Relaxed structures: In0.1875Ga0.8125As/GaAs0.5P0.5 on GaAs(001)

Each layer is strained to the substrate's lattice, and an alloy is one quasirandom cell.

A superlattice of the two layers (As38Ga44In4P10), relaxed in r2SCAN:
96
Lattice="7.9917 0 0 0 7.9917 0 0 0 33.762" pbc="T T T"
Ga 3.996 4.036 0.726
Ga 3.986 7.947 0.711
Ga 0 4 0.802
In 0.012 7.99 0.795
As 2.033 4.003 2.186
As 5.958 4.003 2.185
As 5.867 7.984 2.246
As 2.128 7.984 2.266
Ga 2.067 2.015 3.625
Ga 5.926 2.01 3.619
Ga 2.058 5.976 3.639
Ga 5.936 5.982 3.633
As -0.001 1.997 4.909
As -0.001 5.995 4.93
As 3.998 2.009 5.141
As 3.998 5.982 5.143
In 0.001 0.006 6.551
Ga 3.997 0 6.57
In 0 3.99 6.551
Ga 3.997 3.996 6.565
As 2.089 0.001 8.09
As 5.904 0.001 8.09
As 2.102 3.994 8.07
As 5.891 3.994 8.07
Ga 2.055 2.009 9.487
Ga 5.938 2.01 9.486
Ga 2.054 5.982 9.486
Ga 5.939 5.981 9.484
As -0.001 2.083 10.809
As -0.001 5.908 10.809
As 3.998 1.993 10.977
As 3.998 5.999 10.978
In 7.984 0 12.339
Ga 0.001 3.996 12.316
Ga 4.001 0.001 12.403
Ga 3.996 3.994 12.381
As 1.983 3.995 13.772
As 6.01 3.994 13.772
As 2.071 0.001 13.869
As 5.919 0.002 13.893
Ga 2.003 2.02 15.229
Ga 5.99 2.033 15.246
Ga 2.007 5.972 15.223
Ga 5.984 5.958 15.238
As 0.007 5.981 16.631
As 0.008 2.012 16.65
As 3.988 2.031 16.651
As 3.988 5.962 16.651
Ga 3.993 0.001 18.019
Ga 0.003 7.983 18.035
Ga 0.044 4.007 18.079
Ga 3.952 3.996 18.093
P 1.999 4.005 19.439
As 2.006 7.986 19.439
As 5.986 7.985 19.438
As 5.993 4.004 19.452
Ga 5.993 1.998 20.839
Ga 1.999 2.052 20.787
Ga 2.037 5.943 20.819
Ga 5.95 5.995 20.868
As 0.017 2.012 22.218
As 3.98 2.012 22.216
As 0.013 5.981 22.213
P 3.979 5.978 22.198
Ga 3.943 7.936 23.546
Ga 0.002 4 23.645
Ga 3.992 4.05 23.595
Ga 0.055 7.989 23.598
P 2.012 4.01 24.932
P 5.978 4.012 24.931
P 2.013 7.977 24.928
As 5.981 7.977 24.925
Ga 2.046 1.997 26.22
Ga 5.942 2.047 26.262
Ga 5.992 5.946 26.309
Ga 2 5.994 26.262
As 0.013 2.009 27.606
P 3.979 2.005 27.593
P 0.016 5.979 27.601
P 3.98 5.988 27.592
Ga 3.941 3.999 28.905
Ga 0.002 7.936 28.944
Ga 3.993 7.989 28.898
Ga 0.056 4.049 28.984
P 2.032 4.013 30.31
As 5.961 4.012 30.29
As 2.011 7.977 30.334
As 5.979 7.974 30.332
Ga 5.98 2.019 31.69
Ga 2.01 2.059 31.658
Ga 2.063 5.935 31.71
Ga 5.924 5.971 31.745
As 0.006 5.897 33.05
As 3.987 2.005 33.104
As 0.008 2.096 33.051
P 3.985 5.983 33.12
